Relaxed surfaces of LiGdSn (P63mc)

Miller indices refer to the conventional cell with roughly a = 9.5 Å, c = 7.5 Å. A slab's termination, or an adsorbate's site, needn't be the most stable one. Unless it was free, the lattice is the bulk crystal's, which may come from another functional.

A (10-11) slab (16 Gd, 16 Li and 16 Sn atoms, net moment 0.6 μB), relaxed in RPBE with the first 24 atoms held:
48
Lattice="9.5514 0 0 -4.7826 11.1966 0 0 0 25.0121" pbc="T T F"
Li -2.388 5.985 10.479
Li 2.392 5.98 10.474
Sn 0.003 0.515 10.617
Sn 4.779 0.697 10.817
Gd 0.001 8.476 11.163
Gd 2.217 2.828 11.263
Gd 7.342 2.831 11.261
Gd 4.772 8.354 11.329
Li -2.392 10.563 11.401
Li 2.388 10.567 11.407
Sn 4.779 5.095 11.548
Sn 0.004 5.277 11.747
Li 4.78 2.935 13.265
Sn -2.388 8.841 13.604
Sn 2.388 8.844 13.607
Gd 0.011 0.002 13.843
Li 0.005 3.519 13.908
Gd 2.565 5.528 13.909
Gd 6.992 5.526 13.912
Gd -0.001 11.023 13.95
Li 0.002 7.513 14.197
Sn 2.395 2.227 14.537
Sn 7.171 2.224 14.535
Li 4.777 8.1 14.837
Li 0.009 9.265 7.847
Sn 2.413 3.807 8.166
Sn 7.137 3.805 8.161
Gd 4.777 6.011 8.304
Li 4.777 9.599 8.328
Gd -0.002 5.868 8.412
Gd 2.61 0.549 8.481
Gd 6.94 0.546 8.47
Li 0 2.605 8.686
Sn -2.385 8.382 8.934
Sn 2.394 8.377 8.94
Li 4.777 3.032 9.329
Li -2.401 11.081 16.061
Li 2.405 11.076 16.053
Sn 0.002 5.585 16.231
Sn 4.777 5.652 16.352
Gd 4.785 2.275 16.624
Gd 0.006 2.14 16.712
Gd -2.269 8.013 16.807
Gd 2.275 8.01 16.811
Li 2.37 4.499 16.947
Li 7.189 4.505 16.953
Sn 4.778 10.124 17.018
Sn 0.004 10.25 17.102

A (10-11) slab (16 Gd, 16 Li and 16 Sn atoms), relaxed in RPBE with the first 32 atoms held:
48
Lattice="9.5514 0 0 -4.7826 11.1966 0 0 0 25.0121" pbc="T T F"
Li 0.009 9.265 6.597
Sn 2.413 3.807 6.916
Sn 7.137 3.805 6.911
Gd 4.777 6.011 7.054
Li 4.777 9.599 7.078
Gd 2.61 0.549 7.231
Gd 6.94 0.546 7.22
Gd -0.002 5.868 7.162
Li 0 2.605 7.436
Sn -2.385 8.382 7.684
Sn 2.394 8.377 7.69
Li 4.777 3.032 8.079
Li -2.388 5.985 9.229
Li 2.392 5.98 9.224
Sn 0.003 0.515 9.367
Sn 4.779 0.697 9.567
Gd 0.001 8.476 9.913
Gd 2.217 2.828 10.013
Gd 7.342 2.831 10.011
Gd 4.772 8.354 10.079
Li -2.392 10.563 10.151
Li 2.388 10.567 10.157
Sn 4.779 5.095 10.298
Sn 0.004 5.277 10.497
Li 4.78 2.935 12.015
Sn -2.388 8.841 12.354
Sn 2.388 8.844 12.357
Gd 0.011 0.002 12.593
Li 0.005 3.519 12.658
Gd 2.565 5.528 12.659
Gd 6.992 5.526 12.662
Gd -0.001 11.023 12.7
Li 0.001 7.688 13.191
Sn 2.392 2.231 13.336
Sn 7.17 2.23 13.334
Li 4.776 8.027 13.539
Li -2.4 11.044 14.801
Li 2.402 11.041 14.795
Sn 0 5.569 15.001
Sn 4.776 5.624 15.11
Gd 4.783 2.23 15.4
Gd 0.005 2.122 15.483
Gd -2.317 7.974 15.59
Gd 2.32 7.972 15.591
Li 2.369 4.462 15.681
Li 7.186 4.464 15.686
Sn 4.778 10.101 15.759
Sn 0.003 10.17 15.822

A (10-11) slab with C added as an adsorbate (1 C, 16 Gd, 16 Li and 16 Sn atoms, net moment 0.1 μB), relaxed in RPBE with the first 32 atoms held:
49
Lattice="9.5514 0 0 4.7688 11.1966 0 0 0 25.0121" pbc="T T F"
Sn 4.778 10.124 6.744
Sn 9.556 10.25 6.66
Li 2.37 4.499 6.816
Li 7.189 4.505 6.809
Gd 7.283 8.013 6.955
Gd 11.826 8.01 6.951
Gd 9.557 2.14 7.05
Gd 4.785 2.275 7.138
Sn 4.777 5.652 7.41
Sn 9.553 5.585 7.531
Li 7.151 11.081 7.702
Li 11.956 11.076 7.709
Li 4.777 8.1 8.925
Sn 2.395 2.227 9.225
Sn 7.171 2.224 9.227
Li 9.553 7.513 9.565
Gd 6.992 5.526 9.85
Gd 9.55 11.023 9.812
Gd 0.011 0.002 9.919
Li 9.557 3.519 9.854
Gd 2.565 5.528 9.853
Sn 7.163 8.841 10.158
Sn 11.939 8.844 10.155
Li 4.78 2.935 10.497
Sn 9.555 5.277 12.015
Sn 4.779 5.095 12.215
Gd 4.772 8.354 12.433
Li 7.16 10.563 12.361
Li 11.939 10.567 12.355
Gd 2.217 2.828 12.499
Gd 7.342 2.831 12.501
Gd 9.552 8.476 12.599
Sn 4.78 0.662 12.936
Sn 9.556 0.523 13.175
Li 7.174 6.011 13.258
Li 11.933 6.008 13.261
Sn 7.153 8.341 14.825
Sn 11.95 8.341 14.825
Li 4.777 2.663 15.008
Li 9.553 2.708 14.981
C 4.777 0.496 15.222
Gd 2.555 0.529 15.437
Gd 7 0.528 15.435
Gd 4.777 6.011 15.43
Gd 9.552 5.978 15.375
Li 4.775 9.566 15.391
Sn 2.382 3.908 15.55
Sn 7.168 3.908 15.551
Li 9.549 9.557 15.637

A (10-11) slab with C added as an adsorbate (1 C, 16 Gd, 16 Li and 16 Sn atoms, net moment 0.6 μB), relaxed in RPBE with the first 32 atoms held:
49
Lattice="9.5514 0 0 4.7688 11.1966 0 0 0 25.0121" pbc="T T F"
Li 9.56 9.265 6.597
Sn 2.413 3.807 6.916
Sn 7.137 3.805 6.911
Gd 4.777 6.011 7.054
Li 4.777 9.599 7.078
Gd 2.61 0.549 7.231
Gd 6.94 0.546 7.22
Gd 9.549 5.868 7.162
Li 9.551 2.605 7.436
Sn 7.167 8.382 7.684
Sn 11.946 8.377 7.69
Li 4.777 3.032 8.079
Li 7.163 5.985 9.229
Li 11.943 5.98 9.224
Sn 9.555 0.515 9.367
Sn 4.779 0.697 9.567
Gd 9.552 8.476 9.913
Gd 2.217 2.828 10.013
Gd 7.342 2.831 10.011
Gd 4.772 8.354 10.079
Li 7.16 10.563 10.151
Li 11.939 10.567 10.157
Sn 4.779 5.095 10.298
Sn 9.555 5.277 10.497
Li 4.78 2.935 12.015
Sn 7.163 8.841 12.354
Sn 11.939 8.844 12.357
Gd 0.011 0.002 12.593
Li 9.557 3.519 12.658
Gd 2.565 5.528 12.659
Gd 6.992 5.526 12.662
Gd 9.55 11.023 12.7
Sn 2.395 2.169 13.173
Li 9.556 7.724 13.209
Sn 7.172 2.211 13.276
Li 4.782 8.009 13.483
Li 11.972 11.123 14.868
Sn 9.567 5.614 14.98
Sn 4.798 5.695 15.107
Li 2.43 0.149 15.284
C 2.418 2.297 15.453
Gd 4.666 2.309 15.526
Gd 9.729 2.228 15.627
Li 7.202 4.442 15.614
Gd 11.915 7.947 15.585
Gd 7.235 7.97 15.563
Sn 4.798 10.048 15.686
Li 2.392 4.416 15.782
Sn 9.601 10.07 15.765

A (10-11) slab (16 Gd, 16 Li and 16 Sn atoms, net moment 0.6 μB), relaxed in RPBE with the first 32 atoms held:
48
Lattice="9.5514 0 0 4.7688 11.1966 0 0 0 25.0121" pbc="T T F"
Sn 4.778 10.124 6.744
Sn 9.556 10.25 6.66
Li 2.37 4.499 6.816
Li 7.189 4.505 6.809
Gd 7.283 8.013 6.955
Gd 11.826 8.01 6.951
Gd 9.557 2.14 7.05
Gd 4.785 2.275 7.138
Sn 4.777 5.652 7.41
Sn 9.553 5.585 7.531
Li 7.151 11.081 7.702
Li 11.956 11.076 7.709
Li 4.777 8.1 8.925
Sn 2.395 2.227 9.225
Sn 7.171 2.224 9.227
Li 9.553 7.513 9.565
Gd 6.992 5.526 9.85
Gd 9.55 11.023 9.812
Gd 0.011 0.002 9.919
Li 9.557 3.519 9.854
Gd 2.565 5.528 9.853
Sn 7.163 8.841 10.158
Sn 11.939 8.844 10.155
Li 4.78 2.935 10.497
Sn 9.555 5.277 12.015
Sn 4.779 5.095 12.215
Gd 4.772 8.354 12.433
Li 7.16 10.563 12.361
Li 11.939 10.567 12.355
Gd 2.217 2.828 12.499
Gd 7.342 2.831 12.501
Gd 9.552 8.476 12.599
Sn 4.779 0.699 12.914
Sn 9.558 0.48 13.295
Li 7.165 6.004 13.276
Li 11.942 5.999 13.282
Li 4.777 3.035 14.407
Sn 7.168 8.368 14.832
Sn 11.931 8.372 14.837
Li 9.553 2.605 15.129
Gd 2.641 0.54 15.295
Gd 6.918 0.54 15.28
Gd 9.553 5.854 15.348
Gd 4.778 6.006 15.457
Li 4.773 9.571 15.471
Sn 2.422 3.801 15.6
Sn 7.128 3.802 15.599
Li 9.54 9.219 15.959

A (10-11) slab with O added as an adsorbate (16 Gd, 16 Li, 1 O and 16 Sn atoms, net moment 0.1 μB), relaxed in RPBE with the first 32 atoms held:
49
Lattice="9.5514 0 0 4.7688 11.1966 0 0 0 25.0121" pbc="T T F"
Sn 4.778 10.124 6.744
Sn 9.556 10.25 6.66
Li 2.37 4.499 6.816
Li 7.189 4.505 6.809
Gd 7.283 8.013 6.955
Gd 11.826 8.01 6.951
Gd 9.557 2.14 7.05
Gd 4.785 2.275 7.138
Sn 4.777 5.652 7.41
Sn 9.553 5.585 7.531
Li 7.151 11.081 7.702
Li 11.956 11.076 7.709
Li 4.777 8.1 8.925
Sn 2.395 2.227 9.225
Sn 7.171 2.224 9.227
Li 9.553 7.513 9.565
Gd 6.992 5.526 9.85
Gd 9.55 11.023 9.812
Gd 0.011 0.002 9.919
Li 9.557 3.519 9.854
Gd 2.565 5.528 9.853
Sn 7.163 8.841 10.158
Sn 11.939 8.844 10.155
Li 4.78 2.935 10.497
Sn 9.555 5.277 12.015
Sn 4.779 5.095 12.215
Gd 4.772 8.354 12.433
Li 7.16 10.563 12.361
Li 11.939 10.567 12.355
Gd 2.217 2.828 12.499
Gd 7.342 2.831 12.501
Gd 9.552 8.476 12.599
Sn 4.778 0.768 12.794
Sn 9.556 0.502 13.234
Li 7.16 5.997 13.277
Li 11.947 5.992 13.281
Li 4.778 3.086 14.378
Sn 7.177 8.341 14.828
Sn 11.929 8.338 14.829
Li 9.553 2.52 15.201
Gd 9.552 5.86 15.345
Gd 2.934 0.453 15.409
Gd 6.627 0.451 15.404
Li 4.776 9.655 15.408
Gd 4.779 6.048 15.474
Sn 2.425 3.841 15.579
Sn 7.126 3.84 15.582
Li 9.551 9.269 16.218
O 9.55 11.145 16.323

A (10-11) slab (16 Gd, 16 Li and 16 Sn atoms, net moment 0.1 μB), relaxed in RPBE with the first 32 atoms held:
48
Lattice="9.5514 0 0 4.7688 11.1966 0 0 0 25.0121" pbc="T T F"
Sn 4.778 10.124 6.744
Sn 9.556 10.25 6.66
Li 2.37 4.499 6.816
Li 7.189 4.505 6.809
Gd 7.283 8.013 6.955
Gd 11.826 8.01 6.951
Gd 9.557 2.14 7.05
Gd 4.785 2.275 7.138
Sn 4.777 5.652 7.41
Sn 9.553 5.585 7.531
Li 7.151 11.081 7.702
Li 11.956 11.076 7.709
Li 4.777 8.1 8.925
Sn 2.395 2.227 9.225
Sn 7.171 2.224 9.227
Li 9.553 7.513 9.565
Gd 6.992 5.526 9.85
Gd 9.55 11.023 9.812
Gd 0.011 0.002 9.919
Li 9.557 3.519 9.854
Gd 2.565 5.528 9.853
Sn 7.163 8.841 10.158
Sn 11.939 8.844 10.155
Li 4.78 2.935 10.497
Sn 9.555 5.277 12.015
Sn 4.779 5.095 12.215
Gd 4.772 8.354 12.433
Li 7.16 10.563 12.361
Li 11.939 10.567 12.355
Gd 2.217 2.828 12.499
Gd 7.342 2.831 12.501
Gd 9.552 8.476 12.599
Sn 4.78 0.67 12.969
Sn 9.557 0.484 13.282
Li 7.166 6.009 13.279
Li 11.941 6.003 13.284
Li 4.777 3.021 14.431
Sn 7.164 8.381 14.839
Sn 11.941 8.381 14.838
Li 9.553 2.639 15.094
Gd 2.573 0.562 15.286
Gd 6.983 0.56 15.283
Gd 9.552 5.867 15.353
Gd 4.778 6.002 15.455
Li 4.775 9.569 15.478
Sn 2.42 3.809 15.604
Sn 7.131 3.808 15.605
Li 9.551 9.249 15.85

A (10-11) slab with H added as an adsorbate (16 Gd, 1 H, 16 Li and 16 Sn atoms, net moment 0.1 μB), relaxed in RPBE with the first 32 atoms held:
49
Lattice="9.5514 0 0 4.7688 11.1966 0 0 0 25.0121" pbc="T T F"
Sn 4.778 10.124 6.744
Sn 9.556 10.25 6.66
Li 2.37 4.499 6.816
Li 7.189 4.505 6.809
Gd 7.283 8.013 6.955
Gd 11.826 8.01 6.951
Gd 9.557 2.14 7.05
Gd 4.785 2.275 7.138
Sn 4.777 5.652 7.41
Sn 9.553 5.585 7.531
Li 7.151 11.081 7.702
Li 11.956 11.076 7.709
Li 4.777 8.1 8.925
Sn 2.395 2.227 9.225
Sn 7.171 2.224 9.227
Li 9.553 7.513 9.565
Gd 6.992 5.526 9.85
Gd 9.55 11.023 9.812
Gd 0.011 0.002 9.919
Li 9.557 3.519 9.854
Gd 2.565 5.528 9.853
Sn 7.163 8.841 10.158
Sn 11.939 8.844 10.155
Li 4.78 2.935 10.497
Sn 9.555 5.277 12.015
Sn 4.779 5.095 12.215
Gd 4.772 8.354 12.433
Li 7.16 10.563 12.361
Li 11.939 10.567 12.355
Gd 2.217 2.828 12.499
Gd 7.342 2.831 12.501
Gd 9.552 8.476 12.599
Sn 4.779 0.729 12.853
Sn 9.558 0.487 13.294
Li 7.163 6.001 13.282
Li 11.944 5.997 13.288
Li 4.777 3.065 14.376
Sn 7.176 8.359 14.838
Sn 11.93 8.358 14.839
Li 9.553 2.533 15.211
Gd 2.776 0.505 15.321
Gd 6.78 0.503 15.318
Gd 9.55 5.844 15.345
Gd 4.779 6.014 15.464
Li 4.775 9.615 15.46
Sn 2.424 3.793 15.596
Sn 7.127 3.79 15.599
Li 9.551 9.26 16.05
H 9.548 11.095 16.312

A (10-11) slab with H added as an adsorbate (16 Gd, 1 H, 16 Li and 16 Sn atoms, net moment 0.6 μB), relaxed in RPBE with the first 32 atoms held:
49
Lattice="9.5514 0 0 4.7688 11.1966 0 0 0 25.0121" pbc="T T F"
Li 9.56 9.265 6.597
Sn 2.413 3.807 6.916
Sn 7.137 3.805 6.911
Gd 4.777 6.011 7.054
Li 4.777 9.599 7.078
Gd 2.61 0.549 7.231
Gd 6.94 0.546 7.22
Gd 9.549 5.868 7.162
Li 9.551 2.605 7.436
Sn 7.167 8.382 7.684
Sn 11.946 8.377 7.69
Li 4.777 3.032 8.079
Li 7.163 5.985 9.229
Li 11.943 5.98 9.224
Sn 9.555 0.515 9.367
Sn 4.779 0.697 9.567
Gd 9.552 8.476 9.913
Gd 2.217 2.828 10.013
Gd 7.342 2.831 10.011
Gd 4.772 8.354 10.079
Li 7.16 10.563 10.151
Li 11.939 10.567 10.157
Sn 4.779 5.095 10.298
Sn 9.555 5.277 10.497
Li 4.78 2.935 12.015
Sn 7.163 8.841 12.354
Sn 11.939 8.844 12.357
Gd 0.011 0.002 12.593
Li 9.557 3.519 12.658
Gd 2.565 5.528 12.659
Gd 6.992 5.526 12.662
Gd 9.55 11.023 12.7
Sn 7.176 2.118 13.087
Li 9.557 7.672 13.171
Sn 2.397 2.268 13.406
Li 4.765 8.038 13.533
Li 11.958 10.945 14.645
Sn 9.513 5.589 15.003
Li 2.389 0.087 15.073
Sn 4.779 5.679 15.107
Gd 5.098 2.351 15.411
Gd 9.183 2.241 15.531
Li 2.359 4.379 15.649
Gd 11.863 7.957 15.597
Gd 7.239 8.072 15.556
Sn 4.755 10.139 15.747
Sn 9.595 10.21 15.82
Li 7.162 4.672 16.19
H 7.133 2.842 16.465

A (10-11) slab with OH added as an adsorbate (16 Gd, 1 H, 16 Li, 1 O and 16 Sn atoms, net moment 0.1 μB), relaxed in RPBE with the first 32 atoms held:
50
Lattice="9.5514 0 0 4.7688 11.1966 0 0 0 25.0121" pbc="T T F"
Sn 4.778 10.124 6.744
Sn 9.556 10.25 6.66
Li 2.37 4.499 6.816
Li 7.189 4.505 6.809
Gd 7.283 8.013 6.955
Gd 11.826 8.01 6.951
Gd 9.557 2.14 7.05
Gd 4.785 2.275 7.138
Sn 4.777 5.652 7.41
Sn 9.553 5.585 7.531
Li 7.151 11.081 7.702
Li 11.956 11.076 7.709
Li 4.777 8.1 8.925
Sn 2.395 2.227 9.225
Sn 7.171 2.224 9.227
Li 9.553 7.513 9.565
Gd 6.992 5.526 9.85
Gd 9.55 11.023 9.812
Gd 0.011 0.002 9.919
Li 9.557 3.519 9.854
Gd 2.565 5.528 9.853
Sn 7.163 8.841 10.158
Sn 11.939 8.844 10.155
Li 4.78 2.935 10.497
Sn 9.555 5.277 12.015
Sn 4.779 5.095 12.215
Gd 4.772 8.354 12.433
Li 7.16 10.563 12.361
Li 11.939 10.567 12.355
Gd 2.217 2.828 12.499
Gd 7.342 2.831 12.501
Gd 9.552 8.476 12.599
Sn 4.779 0.726 12.846
Sn 9.557 0.49 13.281
Li 7.163 5.998 13.281
Li 11.944 5.993 13.286
Li 4.777 3.071 14.366
Sn 7.182 8.349 14.843
Sn 11.925 8.345 14.844
Li 9.552 2.518 15.225
Gd 2.797 0.486 15.326
Gd 6.762 0.484 15.323
Gd 9.552 5.84 15.347
Gd 4.778 6.013 15.464
Li 4.775 9.621 15.451
Sn 2.425 3.788 15.598
Sn 7.126 3.787 15.602
Li 9.551 9.259 16.167
O 9.551 11.181 16.583
H 4.779 0.306 17.501

A (10-11) slab with OH added as an adsorbate (16 Gd, 1 H, 16 Li, 1 O and 16 Sn atoms, net moment 0.6 μB), relaxed in RPBE with the first 32 atoms held:
50
Lattice="9.5514 0 0 4.7688 11.1966 0 0 0 25.0121" pbc="T T F"
Li 9.56 9.265 6.597
Sn 2.413 3.807 6.916
Sn 7.137 3.805 6.911
Gd 4.777 6.011 7.054
Li 4.777 9.599 7.078
Gd 2.61 0.549 7.231
Gd 6.94 0.546 7.22
Gd 9.549 5.868 7.162
Li 9.551 2.605 7.436
Sn 7.167 8.382 7.684
Sn 11.946 8.377 7.69
Li 4.777 3.032 8.079
Li 7.163 5.985 9.229
Li 11.943 5.98 9.224
Sn 9.555 0.515 9.367
Sn 4.779 0.697 9.567
Gd 9.552 8.476 9.913
Gd 2.217 2.828 10.013
Gd 7.342 2.831 10.011
Gd 4.772 8.354 10.079
Li 7.16 10.563 10.151
Li 11.939 10.567 10.157
Sn 4.779 5.095 10.298
Sn 9.555 5.277 10.497
Li 4.78 2.935 12.015
Sn 7.163 8.841 12.354
Sn 11.939 8.844 12.357
Gd 0.011 0.002 12.593
Li 9.557 3.519 12.658
Gd 2.565 5.528 12.659
Gd 6.992 5.526 12.662
Gd 9.55 11.023 12.7
Sn 7.178 2.12 13.074
Li 9.556 7.66 13.158
Sn 2.399 2.265 13.394
Li 4.763 8.049 13.531
Li 11.959 10.936 14.625
Sn 9.5 5.6 15.016
Li 2.391 0.136 15.132
Sn 4.782 5.706 15.117
Gd 5.13 2.378 15.413
Gd 9.144 2.271 15.535
Gd 7.236 8.093 15.547
Li 2.358 4.372 15.641
Gd 11.861 7.963 15.596
Sn 4.75 10.155 15.753
Sn 9.601 10.225 15.828
Li 7.152 4.705 16.355
O 7.128 2.785 16.735
H 7.074 2.433 17.641

A (10-11) slab with N added as an adsorbate (16 Gd, 16 Li, 1 N and 16 Sn atoms, net moment 0.1 μB), relaxed in RPBE with the first 32 atoms held:
49
Lattice="9.5514 0 0 4.7688 11.1966 0 0 0 25.0121" pbc="T T F"
Sn 4.778 10.124 6.744
Sn 9.556 10.25 6.66
Li 2.37 4.499 6.816
Li 7.189 4.505 6.809
Gd 7.283 8.013 6.955
Gd 11.826 8.01 6.951
Gd 9.557 2.14 7.05
Gd 4.785 2.275 7.138
Sn 4.777 5.652 7.41
Sn 9.553 5.585 7.531
Li 7.151 11.081 7.702
Li 11.956 11.076 7.709
Li 4.777 8.1 8.925
Sn 2.395 2.227 9.225
Sn 7.171 2.224 9.227
Li 9.553 7.513 9.565
Gd 6.992 5.526 9.85
Gd 9.55 11.023 9.812
Gd 0.011 0.002 9.919
Li 9.557 3.519 9.854
Gd 2.565 5.528 9.853
Sn 7.163 8.841 10.158
Sn 11.939 8.844 10.155
Li 4.78 2.935 10.497
Sn 9.555 5.277 12.015
Sn 4.779 5.095 12.215
Gd 4.772 8.354 12.433
Li 7.16 10.563 12.361
Li 11.939 10.567 12.355
Gd 2.217 2.828 12.499
Gd 7.342 2.831 12.501
Gd 9.552 8.476 12.599
Sn 4.778 0.792 12.779
Sn 9.556 0.513 13.185
Li 7.16 6.005 13.257
Li 11.947 6.001 13.261
Li 4.777 3.053 14.456
Sn 7.169 8.32 14.812
Sn 11.936 8.319 14.813
Li 9.553 2.563 15.154
Gd 9.551 5.919 15.344
Li 4.776 9.66 15.363
Gd 2.943 0.456 15.476
Gd 6.615 0.453 15.47
Gd 4.777 6.082 15.477
Sn 2.413 3.921 15.557
Sn 7.138 3.919 15.559
N 4.779 0 16.301
Li 9.549 9.274 16.256

A (10-11) slab with N added as an adsorbate (16 Gd, 16 Li, 1 N and 16 Sn atoms), relaxed in RPBE with the first 32 atoms held:
49
Lattice="9.5514 0 0 4.7688 11.1966 0 0 0 25.0121" pbc="T T F"
Sn 4.778 10.124 6.744
Sn 9.556 10.25 6.66
Li 2.37 4.499 6.816
Li 7.189 4.505 6.809
Gd 7.283 8.013 6.955
Gd 11.826 8.01 6.951
Gd 9.557 2.14 7.05
Gd 4.785 2.275 7.138
Sn 4.777 5.652 7.41
Sn 9.553 5.585 7.531
Li 7.151 11.081 7.702
Li 11.956 11.076 7.709
Li 4.777 8.1 8.925
Sn 2.395 2.227 9.225
Sn 7.171 2.224 9.227
Li 9.553 7.513 9.565
Gd 6.992 5.526 9.85
Gd 9.55 11.023 9.812
Gd 0.011 0.002 9.919
Li 9.557 3.519 9.854
Gd 2.565 5.528 9.853
Sn 7.163 8.841 10.158
Sn 11.939 8.844 10.155
Li 4.78 2.935 10.497
Sn 9.555 5.277 12.015
Sn 4.779 5.095 12.215
Gd 4.772 8.354 12.433
Li 7.16 10.563 12.361
Li 11.939 10.567 12.355
Gd 2.217 2.828 12.499
Gd 7.342 2.831 12.501
Gd 9.552 8.476 12.599
Sn 9.554 0.588 12.89
Sn 4.779 0.63 13.017
Li 7.172 6.001 13.294
Li 11.934 5.996 13.298
Li 4.776 2.778 14.739
Sn 7.106 8.354 14.856
Sn 11.998 8.352 14.859
Gd 1.883 0.506 15.419
Gd 7.674 0.505 15.42
Gd 9.551 5.941 15.376
Gd 4.776 5.972 15.451
Li 9.55 9.614 15.493
Sn 2.33 3.843 15.614
Sn 7.219 3.842 15.616
N 9.554 0.407 16.401
Li 4.773 9.527 16.367
Li 9.554 2.453 16.857

A (10-11) slab (16 Gd, 16 Li and 16 Sn atoms, net moment 0.6 μB), relaxed in RPBE with the first 32 atoms held:
48
Lattice="9.5514 0 0 4.7688 11.1966 0 0 0 25.0121" pbc="T T F"
Sn 4.778 10.124 6.744
Sn 9.556 10.25 6.66
Li 2.37 4.499 6.816
Li 7.189 4.505 6.809
Gd 7.283 8.013 6.955
Gd 11.826 8.01 6.951
Gd 9.557 2.14 7.05
Gd 4.785 2.275 7.138
Sn 4.777 5.652 7.41
Sn 9.553 5.585 7.531
Li 7.151 11.081 7.702
Li 11.956 11.076 7.709
Li 4.777 8.1 8.925
Sn 2.395 2.227 9.225
Sn 7.171 2.224 9.227
Li 9.553 7.513 9.565
Gd 6.992 5.526 9.85
Gd 9.55 11.023 9.812
Gd 0.011 0.002 9.919
Li 9.557 3.519 9.854
Gd 2.565 5.528 9.853
Sn 7.163 8.841 10.158
Sn 11.939 8.844 10.155
Li 4.78 2.935 10.497
Sn 9.555 5.277 12.015
Sn 4.779 5.095 12.215
Gd 4.772 8.354 12.433
Li 7.16 10.563 12.361
Li 11.939 10.567 12.355
Gd 2.217 2.828 12.499
Gd 7.342 2.831 12.501
Gd 9.552 8.476 12.599
Sn 4.78 0.696 12.918
Sn 9.557 0.482 13.293
Li 7.164 6.006 13.279
Li 11.943 6 13.282
Li 4.777 3.033 14.416
Sn 7.173 8.377 14.834
Sn 11.941 8.372 14.827
Li 9.552 2.599 15.138
Gd 2.643 0.543 15.292
Gd 6.909 0.539 15.303
Gd 9.551 5.859 15.347
Gd 4.778 6.009 15.458
Li 4.777 9.582 15.472
Sn 2.421 3.808 15.595
Sn 7.13 3.805 15.601
Li 9.561 9.243 15.944

A (10-11) slab (32 Gd, 32 Li and 32 Sn atoms, net moment 0.8 μB), relaxed in r2SCAN with the first 38 atoms held:
96
Lattice="12.0011 0 0 -4.5986 17.3257 0 0 0 26.369" pbc="T T F"
Gd 3.422 0.925 11.2
Gd 5.389 5.549 11.204
Gd 7.123 9.588 11.2
Gd -2.911 14.212 11.204
Gd 9.421 1.105 11.262
Li 2.185 6.75 11.338
Gd 1.122 9.768 11.262
Li 5.886 15.413 11.338
Li 0.343 2.41 11.352
Li 4.045 11.073 11.352
Sn 6.462 2.355 11.502
Sn -1.838 11.018 11.502
Sn 8.457 6.624 11.677
Sn 0.157 15.287 11.677
Li 4.494 3.196 13.184
Li 8.196 11.859 13.184
Sn 10.77 3.084 13.509
Sn 0.617 7.42 13.504
Sn 2.471 11.747 13.509
Sn 4.318 16.082 13.504
Gd 11.971 -0.001 13.759
Gd 5.973 0.178 13.825
Gd 7.704 4.218 13.818
Li 6.866 7.304 13.81
Gd 3.671 8.662 13.759
Gd -2.327 8.841 13.825
Gd -0.596 12.881 13.818
Li -1.434 15.967 13.81
Gd 1.677 4.404 13.856
Gd 5.378 13.067 13.856
Li -1.505 5.76 14.101
Li 2.197 14.423 14.101
Sn 2.91 1.307 14.423
Sn 4.766 5.639 14.427
Sn 6.611 9.97 14.423
Sn -3.534 14.302 14.427
Li 9.171 1.205 14.724
Li 0.871 9.868 14.724
Li 3.728 13.74 7.667
Sn 4.312 0.764 8.135
Sn 6.19 5.029 8.142
Li 10.48 0.62 8.223
Li 2.206 9.309 8.235
Sn 8.089 9.379 8.152
Sn -2.12 13.676 8.157
Gd 7.254 2.015 8.303
Gd 9.071 6.361 8.335
Gd -1.019 10.665 8.295
Gd 5.207 10.91 8.437
Gd 0.656 15.092 8.398
Gd 1.391 2.208 8.516
Gd 3.103 6.133 8.507
Li 6.045 7.679 8.548
Gd 6.816 14.693 8.463
Li -2.324 16.351 8.497
Sn 10.328 3.251 8.894
Sn 0.201 7.582 8.894
Sn 2.032 11.934 8.897
Sn 3.872 16.238 8.878
Li 4.563 3.187 9.289
Li 8.3 11.817 9.319
Li 8.189 4.186 10.412
Li -1.951 8.5 10.417
Sn 4.138 8.479 10.422
Li -0.121 12.841 10.414
Sn -4.171 17.132 10.425
Li 1.752 17.171 10.436
Sn 2.452 4.077 10.778
Sn 6.172 12.727 10.809
Gd -0.647 5.385 11.028
Gd 3.038 14.06 11.07
Li 4.517 10.836 15.932
Li 0.831 2.179 16.003
Li 2.7 6.542 15.957
Li 6.419 15.185 16.04
Sn 8.757 6.522 16.088
Sn 0.444 15.155 16.092
Sn -1.324 10.805 16.217
Sn 7.046 2.113 16.357
Gd 3.922 3.44 16.461
Gd 5.639 7.832 16.546
Gd 7.625 12.085 16.463
Gd -2.637 16.49 16.541
Gd 10.196 3.617 16.57
Gd 3.551 16.122 16.561
Gd -0.115 7.611 16.656
Gd 1.812 12.142 16.666
Li 6.952 4.747 16.938
Sn 2.735 9.06 16.866
Li 8.736 9.051 16.901
Li -1.418 13.416 16.883
Li 5.097 0.348 16.969
Sn 11.002 0.413 16.959
Sn 1.075 4.689 17.006
Sn 4.738 13.277 17.005
Li 8.823 1.348 18.46
